Relaxed surfaces of Y2Hf2O7 (Fd-3m)

Miller indices refer to the conventional cell with roughly a = 10.4 Å. A slab's termination, or an adsorbate's site, needn't be the most stable one. Unless it was free, the lattice is the bulk crystal's, which may come from another functional.

A (110) slab (20 Hf, 70 O and 20 Y atoms), relaxed in r2SCAN with the first 34 atoms held:
110
Lattice="7.3945 0 0 0 10.4574 0 0 0 34.329" pbc="T T F"
O 3.969 3.922 15.045
O 7.123 3.922 15.045
O 0.271 6.536 15.045
O 3.426 6.536 15.045
Y 1.849 2.614 15.316
Hf 5.546 2.614 15.316
Hf 1.849 7.843 15.316
Y 5.546 7.843 15.316
O 3.969 1.307 15.587
O 7.123 1.307 15.587
O 0.271 9.15 15.587
O 3.426 9.15 15.587
Hf 0 0 17.164
Hf 3.697 0 17.164
O 1.849 0.923 17.164
O 5.546 3.538 17.164
O 1.849 3.922 17.164
Y 0 5.229 17.164
Y 3.697 5.229 17.164
O 5.546 6.536 17.164
O 1.849 6.92 17.164
O 5.546 9.534 17.164
O 3.969 1.307 18.742
O 7.123 1.307 18.742
O 0.271 9.15 18.742
O 3.426 9.15 18.742
Y 1.849 2.614 19.013
Hf 5.546 2.614 19.013
Hf 1.849 7.843 19.013
Y 5.546 7.843 19.013
O 3.969 3.922 19.284
O 7.123 3.922 19.284
O 0.271 6.536 19.284
O 3.426 6.536 19.284
O 3.808 4.061 7.81
O 7.284 4.061 7.81
Y 1.849 2.93 7.993
Hf 5.546 2.924 8.048
O 3.954 1.453 8.303
O 7.138 1.453 8.303
O 1.849 9.911 9.387
O 5.546 9.63 9.549
Hf 3.745 0.021 9.734
Hf 7.347 0.021 9.734
O 1.849 6.643 9.683
O 5.546 3.53 9.838
O 1.849 3.734 9.915
Y 0.018 5.241 9.899
Y 3.679 5.241 9.899
O 5.546 6.357 9.987
O 3.803 1.339 11.229
O 7.289 1.339 11.229
Hf 1.849 7.897 11.298
O 0.102 9.109 11.371
O 3.596 9.109 11.371
Y 5.546 7.84 11.565
Hf 5.546 2.546 11.662
Y 1.849 2.745 11.86
O 0.391 6.533 11.919
O 3.306 6.533 11.919
O 4.025 3.886 11.968
O 7.067 3.886 11.968
O 5.546 1.617 13.427
O 5.546 6.173 13.442
O 1.849 8.748 13.404
O 1.849 1.265 13.517
O 1.849 4.292 13.488
Hf 3.702 5.28 13.47
Hf 7.39 5.28 13.47
O 5.546 9.126 13.526
Y 0.049 10.316 13.482
Y 3.648 10.316 13.482
O 1.849 1.265 20.812
O 1.849 4.292 20.841
O 5.546 9.126 20.803
Y 0.049 10.316 20.847
Y 3.648 10.316 20.847
O 5.546 1.617 20.902
Hf 3.702 5.28 20.859
Hf 7.39 5.28 20.859
O 5.546 6.173 20.887
O 1.849 8.748 20.925
O 4.025 3.886 22.361
O 7.067 3.886 22.361
O 0.391 6.533 22.41
O 3.306 6.533 22.41
Y 1.849 2.745 22.469
Hf 5.546 2.546 22.667
Y 5.546 7.84 22.764
Hf 1.849 7.897 23.031
O 0.102 9.109 22.958
O 3.596 9.109 22.958
O 3.803 1.339 23.1
O 7.289 1.339 23.1
O 5.546 6.357 24.341
O 1.849 3.734 24.414
Y 0.018 5.241 24.43
Y 3.679 5.241 24.43
O 5.546 3.53 24.491
Hf 3.745 0.021 24.595
Hf 7.347 0.021 24.595
O 1.849 6.643 24.646
O 5.546 9.63 24.78
O 1.849 9.911 24.942
O 3.954 1.453 26.026
O 7.138 1.453 26.026
Y 1.849 2.93 26.336
Hf 5.546 2.924 26.281
O 3.808 4.061 26.519
O 7.284 4.061 26.519
